Relaxed structures: amorphous Ba2Ta2O7 on 4H-SiC

The learned potential PET-MAD made the insulator by melting and quenching. DFT then relaxed each cell, the stacks only partly.

A periodic stack with two interfaces, and hydrogen caps where the channel is cut (Ba16C120H24O68Si120Ta16), relaxed in r2SCAN:
364
Lattice="9.2284 5.328 0 -9.2284 5.328 0 0 0 48.0818" pbc="T T T"
Si -0.009 0.005 0.028
Si -4.616 2.671 0.011
Si 1.493 2.633 0.088
Si -6.15 5.326 0.072
Si -3.133 5.353 0.058
Si 0.008 5.332 0.448
C 4.584 4.451 0.529
C -1.559 9.741 0.532
C 3.049 1.77 0.649
C -1.564 4.464 0.633
C -3.134 7.131 0.572
C 0.01 7.125 0.609
C 3.058 7.101 0.571
C 6.153 7.1 0.564
C -0.043 1.768 0.659
C -7.699 4.448 0.651
C -4.624 4.433 0.686
C 1.526 4.418 0.698
Si -0.012 1.766 2.524
Si -7.688 4.441 2.524
Si -4.619 4.44 2.541
Si 4.616 4.444 2.451
Si 7.676 4.434 2.46
Si -6.152 7.1 2.519
Si -3.097 7.12 2.479
Si 0.004 7.12 2.548
Si 3.079 7.103 2.486
Si 6.156 7.092 2.473
Si -1.549 4.437 2.564
Si 1.548 4.433 2.58
C -1.538 0.888 3.142
C 1.538 0.888 3.142
C -6.152 3.552 3.142
C -3.076 3.552 3.142
C 0 3.552 3.142
C 3.076 3.552 3.142
C 6.152 3.552 3.142
C -4.614 6.216 3.142
C -1.538 6.216 3.142
C 1.538 6.216 3.142
C 4.614 6.216 3.142
C 0 8.88 3.142
Si -1.538 0.888 5.036
Si 1.538 0.888 5.036
Si -6.152 3.552 5.036
Si -3.076 3.552 5.036
Si 0 3.552 5.036
Si 3.076 3.552 5.036
Si 6.152 3.552 5.036
Si -4.614 6.216 5.036
Si -1.538 6.216 5.036
Si 1.538 6.216 5.036
Si 4.614 6.216 5.036
Si 0 8.88 5.036
C -3.076 1.776 5.666
C 0 1.776 5.666
C 3.076 1.776 5.666
C -7.69 4.44 5.666
C -4.614 4.44 5.666
C -1.538 4.44 5.666
C 1.538 4.44 5.666
C 4.614 4.44 5.666
C 7.69 4.44 5.666
C -3.076 7.104 5.666
C 0 7.104 5.666
C 3.076 7.104 5.666
Si -3.076 1.776 7.554
Si 0 1.776 7.554
Si 3.076 1.776 7.554
Si -7.69 4.44 7.554
Si -4.614 4.44 7.554
Si -1.538 4.44 7.554
Si 1.538 4.44 7.554
Si 4.614 4.44 7.554
Si 7.69 4.44 7.554
Si -3.076 7.104 7.554
Si 0 7.104 7.554
Si 3.076 7.104 7.554
C 0 0 8.178
C -4.614 2.664 8.178
C -1.538 2.664 8.178
C 1.538 2.664 8.178
C 4.614 2.664 8.178
C -6.152 5.328 8.178
C -3.076 5.328 8.178
C 0 5.328 8.178
C 3.076 5.328 8.178
C 6.152 5.328 8.178
C -1.538 7.992 8.178
C 1.538 7.992 8.178
Si 0 0 10.071
Si -4.614 2.664 10.071
Si -1.538 2.664 10.071
Si 1.538 2.664 10.071
Si 4.614 2.664 10.071
Si -6.152 5.328 10.071
Si -3.076 5.328 10.071
Si 0 5.328 10.071
Si 3.076 5.328 10.071
Si 6.152 5.328 10.071
Si -1.538 7.992 10.071
Si 1.538 7.992 10.071
C -3.076 1.776 10.702
C 0 1.776 10.702
C 3.076 1.776 10.702
C -7.69 4.44 10.702
C -4.614 4.44 10.702
C -1.538 4.44 10.702
C 1.538 4.44 10.702
C 4.614 4.44 10.702
C 7.69 4.44 10.702
C -3.076 7.104 10.702
C 0 7.104 10.702
C 3.076 7.104 10.702
H -3.076 1.776 11.772
H 0 1.776 11.772
H 3.076 1.776 11.772
H -7.69 4.44 11.772
H -4.614 4.44 11.772
H -1.538 4.44 11.772
H 1.538 4.44 11.772
H 4.614 4.44 11.772
H 7.69 4.44 11.772
H -3.076 7.104 11.772
H 0 7.104 11.772
H 3.076 7.104 11.772
H -3.076 1.776 15.632
H 0 1.776 15.632
H 3.076 1.776 15.632
H -7.69 4.44 15.632
H -4.614 4.44 15.632
H -1.538 4.44 15.632
H 1.538 4.44 15.632
H 4.614 4.44 15.632
H 7.69 4.44 15.632
H -3.076 7.104 15.632
H 0 7.104 15.632
H 3.076 7.104 15.632
C -3.076 1.776 16.702
C 0 1.776 16.702
C 3.076 1.776 16.702
C -7.69 4.44 16.702
C -4.614 4.44 16.702
C -1.538 4.44 16.702
C 1.538 4.44 16.702
C 4.614 4.44 16.702
C 7.69 4.44 16.702
C -3.076 7.104 16.702
C 0 7.104 16.702
C 3.076 7.104 16.702
Si 0 0 17.333
Si -4.614 2.664 17.333
Si -1.538 2.664 17.333
Si 1.538 2.664 17.333
Si 4.614 2.664 17.333
Si -6.152 5.328 17.333
Si -3.076 5.328 17.333
Si 0 5.328 17.333
Si 3.076 5.328 17.333
Si 6.152 5.328 17.333
Si -1.538 7.992 17.333
Si 1.538 7.992 17.333
C 0 0 19.227
C -4.614 2.664 19.227
C -1.538 2.664 19.227
C 1.538 2.664 19.227
C 4.614 2.664 19.227
C -6.152 5.328 19.227
C -3.076 5.328 19.227
C 0 5.328 19.227
C 3.076 5.328 19.227
C 6.152 5.328 19.227
C -1.538 7.992 19.227
C 1.538 7.992 19.227
Si -3.076 1.776 19.85
Si 0 1.776 19.85
Si 3.076 1.776 19.85
Si -7.69 4.44 19.85
Si -4.614 4.44 19.85
Si -1.538 4.44 19.85
Si 1.538 4.44 19.85
Si 4.614 4.44 19.85
Si 7.69 4.44 19.85
Si -3.076 7.104 19.85
Si 0 7.104 19.85
Si 3.076 7.104 19.85
C -3.076 1.776 21.738
C 0 1.776 21.738
C 3.076 1.776 21.738
C -7.69 4.44 21.738
C -4.614 4.44 21.738
C -1.538 4.44 21.738
C 1.538 4.44 21.738
C 4.614 4.44 21.738
C 7.69 4.44 21.738
C -3.076 7.104 21.738
C 0 7.104 21.738
C 3.076 7.104 21.738
Si -1.538 0.888 22.369
Si 1.538 0.888 22.369
Si -6.152 3.552 22.369
Si -3.076 3.552 22.369
Si 0 3.552 22.369
Si 3.076 3.552 22.369
Si 6.152 3.552 22.369
Si -4.614 6.216 22.369
Si -1.538 6.216 22.369
Si 1.538 6.216 22.369
Si 4.614 6.216 22.369
Si 0 8.88 22.369
C -1.538 0.888 24.262
C 1.538 0.888 24.262
C -6.152 3.552 24.262
C -3.076 3.552 24.262
C 0 3.552 24.262
C 3.076 3.552 24.262
C 6.152 3.552 24.262
C -4.614 6.216 24.262
C -1.538 6.216 24.262
C 1.538 6.216 24.262
C 4.614 6.216 24.262
C 0 8.88 24.262
Si -3.071 1.772 24.878
Si 0.004 1.778 24.878
Si 3.077 1.777 24.89
Si -4.62 4.436 24.896
Si -1.537 4.442 24.906
Si 1.543 4.438 24.879
Si 4.616 4.442 24.876
Si -3.077 7.096 24.903
Si 0.004 7.106 24.914
Si 3.071 7.106 24.911
Si -1.532 9.759 24.914
Si 1.538 9.765 24.906
C 0.01 1.789 26.758
C 3.081 1.793 26.77
C -7.69 4.449 26.78
C -4.629 4.415 26.766
C -1.528 4.443 26.812
C 1.557 4.435 26.76
C 4.624 4.446 26.753
C -3.086 7.08 26.78
C 0.017 7.1 26.803
C 3.073 7.101 26.828
C 6.175 7.085 26.763
C -1.519 9.745 26.839
Si 0.029 0.024 27.389
Si -1.524 2.661 27.373
Si 1.549 2.665 27.377
Si -6.15 5.346 27.426
Si 0.031 5.329 27.381
Si 3.088 5.315 27.38
Si 6.162 5.302 27.371
Si -4.603 7.989 27.36
Si 4.635 7.974 27.361
Si -3.116 5.301 27.451
Si -1.545 7.924 27.472
Si 1.53 8.025 27.508
O 0.071 0.253 29.038
O -1.542 2.534 29.05
O 4.643 2.86 28.993
O -3.208 5.169 29.038
O 0.223 5.25 29.036
O -6.162 5.47 29.009
O 4.81 7.83 29.019
O 1.441 2.743 29.054
O 3.083 5.17 29.063
O 6.066 5.31 29.063
O -1.577 7.785 29.072
O 1.536 8.129 29.118
Ta -3.032 1.876 30.243
Ta 4.832 4.174 30.342
Ta 1.571 4.681 30.322
Ta 0.327 1.663 30.4
Ba -5.982 3.888 30.642
Ba -1.848 5.618 30.826
Ba -0.473 9.004 30.794
O -1.38 1.15 31.224
O 0.356 3.475 31.233
O 3.174 3.867 31.307
O 5.114 5.948 31.303
O -3.303 3.17 31.499
O -7.797 6.082 31.497
O 1.317 6.097 31.456
O -3.339 8.527 31.453
Ba -5.029 7.324 33.087
O -3.066 5.613 33.342
O -0.395 8.05 33.289
Ba 6.266 6.727 33.601
Ba 1.165 6.177 33.909
O -1.183 3.523 34.456
O -3.222 8.456 34.517
O 8.038 5.126 34.608
Ta -1.43 8.62 34.73
Ta -2.38 4.843 34.842
O -3.979 3.657 35.088
O -6.381 5.625 35.151
O -1.108 6.354 35.185
O 2.474 7.897 35.42
Ba 0.328 1.451 35.755
Ta -5.706 4.036 35.807
O -0.907 8.394 36.657
O -2.604 5.304 36.836
O 4.54 5.487 36.862
O -2.01 1.411 37.218
Ta -1.2 6.592 37.259
O -5.54 3.907 37.637
O 0.349 5.744 37.657
Ta 5.95 5.692 37.988
Ba 2.627 6.846 38.039
O 1.032 1.324 38.108
Ba -3.129 3.962 39.017
O 6.533 4.165 38.95
O -1.814 6.993 39.026
O 5.164 6.845 39.285
Ta 0.314 1.512 39.749
O -0.597 3.13 39.865
Ta -1.301 8.625 40.124
O 8.71 5.164 40.307
O 0.425 7.882 40.325
O 3.412 5.149 40.398
O 1.759 1.631 40.886
Ba 0.617 5.199 40.967
Ba 4.25 2.687 41.177
O -4.243 5.363 41.185
Ta 4.538 6.451 41.245
O -3.441 2.789 41.503
O -2.208 8.303 41.637
Ba -7.306 4.325 41.757
O 3.129 7.31 42.049
Ta -3.28 4.434 42.48
O -1.51 4.908 42.513
O 5.328 5.496 42.59
O 3.811 3.171 43.691
O -3.953 5.705 43.937
O 0.247 9.48 43.916
O 1.167 3.857 44.1
O -3.462 3.254 44.172
O -6.164 3.913 44.301
O 1.803 1.042 44.43
Ba -3.01 8.459 44.528
Ba -1.416 1.291 44.572
Ba 3.765 6.436 44.6
Ta 2.435 2.785 44.907
Ta -7.799 4.533 45.237
Ba -0.716 5.163 45.226
Ta -4.525 4.449 45.283
O 4.247 2.647 46.327
O 6.166 5.346 46.265
O -1.422 2.894 46.433
O 2.704 5.212 46.42
O -1.474 7.639 46.386
O 1.493 8.237 46.398
O -4.632 2.823 46.459
O -6.061 5.21 46.497
O -3.215 5.239 46.499
O -9.081 5.375 46.467
O 1.444 2.704 46.575
Si 4.51 2.677 47.946
Si 6.134 5.325 47.899
Si -1.534 2.679 48.022
Si 3.013 5.311 47.996
Si -1.566 7.938 47.961
Si 1.549 8.033 48.039

A periodic stack with two interfaces, and hydrogen caps where the channel is cut (Ba16C120H24O68Si120Ta16), relaxed in r2SCAN:
364
Lattice="9.2284 5.328 0 -9.2284 5.328 0 0 0 48.7574" pbc="T T T"
Si 0.004 0.006 0.007
Si -1.543 2.646 0.021
Si 4.6 2.668 0.028
Si -6.171 5.311 0.022
Si -1.536 7.938 0.023
Si -3.092 5.308 0.058
C 3.082 7.091 0.55
C -0.007 1.771 0.649
C 3.058 1.772 0.576
C -4.629 4.425 0.643
C -1.542 4.434 0.605
C 1.535 4.431 0.633
C 4.601 4.434 0.605
C -3.095 7.093 0.645
C 0.006 7.084 0.61
C 6.152 7.087 0.613
C -1.524 9.733 0.594
C 1.533 9.765 0.616
Si 0 1.775 2.52
Si 3.07 1.776 2.503
Si -4.619 4.434 2.526
Si -1.536 4.438 2.512
Si 1.539 4.439 2.51
Si 4.61 4.441 2.501
Si -3.079 7.103 2.529
Si 0.005 7.101 2.501
Si 3.077 7.099 2.477
Si 6.151 7.098 2.504
Si -1.533 9.76 2.498
Si 1.536 9.765 2.504
C -1.538 0.888 3.142
C 1.538 0.888 3.142
C -6.152 3.552 3.142
C -3.076 3.552 3.142
C 0 3.552 3.142
C 3.076 3.552 3.142
C 6.152 3.552 3.142
C -4.614 6.216 3.142
C -1.538 6.216 3.142
C 1.538 6.216 3.142
C 4.614 6.216 3.142
C 0 8.88 3.142
Si -1.538 0.888 5.036
Si 1.538 0.888 5.036
Si -6.152 3.552 5.036
Si -3.076 3.552 5.036
Si 0 3.552 5.036
Si 3.076 3.552 5.036
Si 6.152 3.552 5.036
Si -4.614 6.216 5.036
Si -1.538 6.216 5.036
Si 1.538 6.216 5.036
Si 4.614 6.216 5.036
Si 0 8.88 5.036
C -3.076 1.776 5.666
C 0 1.776 5.666
C 3.076 1.776 5.666
C -7.69 4.44 5.666
C -4.614 4.44 5.666
C -1.538 4.44 5.666
C 1.538 4.44 5.666
C 4.614 4.44 5.666
C 7.69 4.44 5.666
C -3.076 7.104 5.666
C 0 7.104 5.666
C 3.076 7.104 5.666
Si -3.076 1.776 7.554
Si 0 1.776 7.554
Si 3.076 1.776 7.554
Si -7.69 4.44 7.554
Si -4.614 4.44 7.554
Si -1.538 4.44 7.554
Si 1.538 4.44 7.554
Si 4.614 4.44 7.554
Si 7.69 4.44 7.554
Si -3.076 7.104 7.554
Si 0 7.104 7.554
Si 3.076 7.104 7.554
C 0 0 8.178
C -4.614 2.664 8.178
C -1.538 2.664 8.178
C 1.538 2.664 8.178
C 4.614 2.664 8.178
C -6.152 5.328 8.178
C -3.076 5.328 8.178
C 0 5.328 8.178
C 3.076 5.328 8.178
C 6.152 5.328 8.178
C -1.538 7.992 8.178
C 1.538 7.992 8.178
Si 0 0 10.071
Si -4.614 2.664 10.071
Si -1.538 2.664 10.071
Si 1.538 2.664 10.071
Si 4.614 2.664 10.071
Si -6.152 5.328 10.071
Si -3.076 5.328 10.071
Si 0 5.328 10.071
Si 3.076 5.328 10.071
Si 6.152 5.328 10.071
Si -1.538 7.992 10.071
Si 1.538 7.992 10.071
C -3.076 1.776 10.702
C 0 1.776 10.702
C 3.076 1.776 10.702
C -7.69 4.44 10.702
C -4.614 4.44 10.702
C -1.538 4.44 10.702
C 1.538 4.44 10.702
C 4.614 4.44 10.702
C 7.69 4.44 10.702
C -3.076 7.104 10.702
C 0 7.104 10.702
C 3.076 7.104 10.702
H -3.076 1.776 11.772
H 0 1.776 11.772
H 3.076 1.776 11.772
H -7.69 4.44 11.772
H -4.614 4.44 11.772
H -1.538 4.44 11.772
H 1.538 4.44 11.772
H 4.614 4.44 11.772
H 7.69 4.44 11.772
H -3.076 7.104 11.772
H 0 7.104 11.772
H 3.076 7.104 11.772
H -3.076 1.776 15.632
H 0 1.776 15.632
H 3.076 1.776 15.632
H -7.69 4.44 15.632
H -4.614 4.44 15.632
H -1.538 4.44 15.632
H 1.538 4.44 15.632
H 4.614 4.44 15.632
H 7.69 4.44 15.632
H -3.076 7.104 15.632
H 0 7.104 15.632
H 3.076 7.104 15.632
C -3.076 1.776 16.702
C 0 1.776 16.702
C 3.076 1.776 16.702
C -7.69 4.44 16.702
C -4.614 4.44 16.702
C -1.538 4.44 16.702
C 1.538 4.44 16.702
C 4.614 4.44 16.702
C 7.69 4.44 16.702
C -3.076 7.104 16.702
C 0 7.104 16.702
C 3.076 7.104 16.702
Si 0 0 17.333
Si -4.614 2.664 17.333
Si -1.538 2.664 17.333
Si 1.538 2.664 17.333
Si 4.614 2.664 17.333
Si -6.152 5.328 17.333
Si -3.076 5.328 17.333
Si 0 5.328 17.333
Si 3.076 5.328 17.333
Si 6.152 5.328 17.333
Si -1.538 7.992 17.333
Si 1.538 7.992 17.333
C 0 0 19.227
C -4.614 2.664 19.227
C -1.538 2.664 19.227
C 1.538 2.664 19.227
C 4.614 2.664 19.227
C -6.152 5.328 19.227
C -3.076 5.328 19.227
C 0 5.328 19.227
C 3.076 5.328 19.227
C 6.152 5.328 19.227
C -1.538 7.992 19.227
C 1.538 7.992 19.227
Si -3.076 1.776 19.85
Si 0 1.776 19.85
Si 3.076 1.776 19.85
Si -7.69 4.44 19.85
Si -4.614 4.44 19.85
Si -1.538 4.44 19.85
Si 1.538 4.44 19.85
Si 4.614 4.44 19.85
Si 7.69 4.44 19.85
Si -3.076 7.104 19.85
Si 0 7.104 19.85
Si 3.076 7.104 19.85
C -3.076 1.776 21.738
C 0 1.776 21.738
C 3.076 1.776 21.738
C -7.69 4.44 21.738
C -4.614 4.44 21.738
C -1.538 4.44 21.738
C 1.538 4.44 21.738
C 4.614 4.44 21.738
C 7.69 4.44 21.738
C -3.076 7.104 21.738
C 0 7.104 21.738
C 3.076 7.104 21.738
Si -1.538 0.888 22.369
Si 1.538 0.888 22.369
Si -6.152 3.552 22.369
Si -3.076 3.552 22.369
Si 0 3.552 22.369
Si 3.076 3.552 22.369
Si 6.152 3.552 22.369
Si -4.614 6.216 22.369
Si -1.538 6.216 22.369
Si 1.538 6.216 22.369
Si 4.614 6.216 22.369
Si 0 8.88 22.369
C -1.538 0.888 24.262
C 1.538 0.888 24.262
C -6.152 3.552 24.262
C -3.076 3.552 24.262
C 0 3.552 24.262
C 3.076 3.552 24.262
C 6.152 3.552 24.262
C -4.614 6.216 24.262
C -1.538 6.216 24.262
C 1.538 6.216 24.262
C 4.614 6.216 24.262
C 0 8.88 24.262
Si -3.081 1.786 24.866
Si 0.008 1.783 24.887
Si 3.079 1.778 24.909
Si -4.621 4.441 24.918
Si -1.539 4.441 24.882
Si 4.608 4.429 24.855
Si 1.546 4.451 24.916
Si -3.076 7.094 24.887
Si 0.004 7.103 24.916
Si 3.067 7.114 24.937
Si -1.523 9.763 24.86
Si 1.54 9.765 24.928
C -3.079 1.794 26.828
C 0.006 1.806 26.763
C 3.082 1.804 26.794
C -1.551 4.443 26.752
C 4.631 4.416 26.77
C -4.617 4.455 26.805
C 1.573 4.475 26.814
C -3.069 7.102 26.762
C 0 7.112 26.806
C 3.078 7.126 26.83
C -1.503 9.774 26.811
C 1.527 9.768 26.82
Si 6.164 5.324 27.029
Si 0.04 0.058 27.425
Si -1.515 2.692 27.387
Si 1.551 2.699 27.414
Si -3.084 5.336 27.389
Si -0.006 5.328 27.387
Si -4.593 7.959 27.422
Si -1.541 7.969 27.422
Si -4.652 2.705 27.524
Si -6.167 5.351 27.465
Si 3.141 5.361 27.483
Si 1.53 7.991 27.547
O 1.411 2.674 29.035
O -0.154 5.212 28.999
O -6.222 5.421 29.04
O -1.661 8.027 29.046
O -0.041 0.238 29.069
O -4.552 2.727 29.124
O -1.538 2.771 29.058
O 3.431 5.311 29.063
O -2.985 5.396 29.067
O -4.428 7.909 29.066
O 1.452 7.929 29.165
Ta -1.614 4.434 30.258
Ta 0.314 1.743 30.386
Ta -3.127 7.41 30.388
Ba 1.705 5.662 30.718
Ba 5.684 6.377 30.683
Ba -5.513 4.468 31.021
Ba -0.091 9.023 30.954
O -1.49 6.248 31.076
O -0.089 3.577 31.202
O -2.855 8.987 31.312
O -1.128 1.026 31.422
O -2.847 3.8 31.473
O 1.525 1.101 31.569
O -4.091 6.638 31.801
O 1.805 7.773 32.69
O 3.556 5.7 33.214
Ba -2.014 5.669 33.476
Ba 4.855 3.476 33.645
Ba -0.051 2.177 33.72
O 0.806 5.355 33.956
Ta 2.139 6.594 34.087
O -1.97 8.001 34.674
O -2.377 3.474 34.758
O 2.974 2.284 35.086
O 8.824 5.333 35.251
O 0.962 7.802 35.413
Ta -0.59 8.851 35.598
O 3.152 6.375 36.015
O 0.443 3.143 36.265
Ta -3.128 3.719 36.411
O 5.512 4.489 36.409
O -4.657 4.687 36.363
Ta 2.161 2.677 36.661
Ta 4.447 5.667 37.22
O 5.688 7.306 37.157
O -2.029 4.88 37.356
Ba 0.475 5.692 37.374
O -0.936 8.761 37.397
O 2.994 4.139 37.628
Ba -0.874 1.026 37.818
O 1.847 1.267 37.831
Ba -3.208 7.245 38.084
Ba -6.162 4.364 38.507
O 4.838 5.752 39.129
O -0.016 3.33 39.411
O -5.014 6.275 39.614
O 0.695 6.799 39.651
O -1.799 1.43 40.237
Ba 2.666 2.793 40.189
O -2.207 7.329 40.45
O 3.942 8.132 40.407
Ta 5.405 7.007 40.627
Ta -0.929 3.082 40.975
Ta -0.537 6.798 41.018
O -2.868 3.334 41.315
O -0.842 4.994 41.546
Ba -3.937 5.718 42.004
O 0.494 2.551 42.126
O 4.899 6.139 42.122
O 0.131 7.808 42.396
O -6.14 7.096 42.5
Ba 2.629 7.386 42.779
Ta 1.773 2.334 43.676
O -5.589 3.592 44.535
O 2.776 3.651 44.592
O 1.322 0.908 44.737
O 1.447 6.076 44.699
O -2.781 8.265 44.684
O -1.448 0.919 44.782
O 0.251 3.33 44.85
O -3.989 5.779 44.905
Ba 5.229 5.382 45.002
Ba 0.039 8.802 45.246
Ta -0.309 1.702 45.928
Ta 1.456 4.681 45.856
Ta -4.867 4.381 46.008
Ta -3.213 7.18 46.064
O 0.023 0.167 47.116
O -1.478 2.6 47.133
O 1.362 2.742 47.093
O -4.489 2.84 47.08
O 2.938 5.165 47.052
O 6.18 5.24 47.125
O -6.099 5.26 47.092
O 0.105 5.252 47.103
O -1.66 7.697 47.118
O -4.561 7.96 47.09
O 1.477 8.078 47.074
O -3.219 5.338 47.151
Si -4.593 2.653 48.748
Si 1.502 2.67 48.726
Si 3.059 5.3 48.712
Si 6.161 5.299 48.704
Si 1.529 7.995 48.655
Si 0.009 5.314 48.751
